Relaxed crystal structures

HgSe (Pa-3), relaxed in r2SCAN+rVV10:
{"group": "Pa-3", "cell": {"a": 7.466}, "sites": [["Hg", "8c", 0.6456, 0.6456, 0.6456], ["Se", "8c", 0.1454, 0.1454, 0.1454]]}

HgSe (P-3m1), relaxed in r2SCAN+rVV10:
{"group": "P-3m1", "cell": {"a": 4.45, "c": 6.677}, "sites": [["Hg", "2d", "1/3", "2/3", 0.7987], ["Se", "2d", "1/3", "2/3", 0.2723]]}

Hg4SnSe6 (C222), relaxed in r2SCAN+rVV10:
{"group": "C222", "cell": {"a": 6.056, "b": 17.364, "c": 6.076}, "sites": [["Sn", "2a", 0, 0, 0], ["Hg", "4g", 0, 0.3389, 0], ["Hg", "4h", 0, 0.158, 0.5], ["Se", "8l", 0.2652, 0.0684, 0.2624], ["Se", "4k", 0.25, 0.25, 0.7461]]}

SnSe2 (P63mc), relaxed in r2SCAN+rVV10:
{"group": "P6_3mc", "cell": {"a": 7.741, "c": 12.168}, "sites": [["Sn", "6c", 0.1704, 0.8296, 0.25], ["Sn", "2b", "1/3", "2/3", 0.5155], ["Se", "2a", 0, 0, 0.3693], ["Se", "2b", "1/3", "2/3", 0.1186], ["Se", "6c", 0.498, 0.502, 0.3801], ["Se", "6c", 0.1547, 0.8453, 0.6153]]}

Sn2TeSe3 (R-3m), relaxed in r2SCAN+rVV10:
{"group": "R-3m", "cell": {"a": 7.928, "c": 18.767}, "sites": [["Sn", "3b", 0, 0, 0.5], ["Sn", "9e", 0.5, 0, 0], ["Te", "6c", 0, 0, 0.2373], ["Se", "18h", 0.4951, 0.5049, 0.2513]]}

Sn4TeSe7 (R3m), relaxed in r2SCAN+rVV10:
{"group": "R3m", "cell": {"a": 7.809, "c": 18.834}, "sites": [["Sn", "3a", 0, 0, 0.5], ["Sn", "9b", 0.5015, 0.4985, -0.0005], ["Te", "3a", 0, 0, 0.2375], ["Se", "3a", 0, 0, 0.7494], ["Se", "9b", 0.4976, 0.5024, 0.2506], ["Se", "9b", 0.5032, 0.4968, 0.7489]]}

SnSe2 (R-3m), relaxed in r2SCAN+rVV10:
{"group": "R-3m", "cell": {"a": 3.828, "c": 19.06}, "sites": [["Sn", "3a", 0, 0, 0], ["Se", "6c", 0, 0, 0.2507]]}
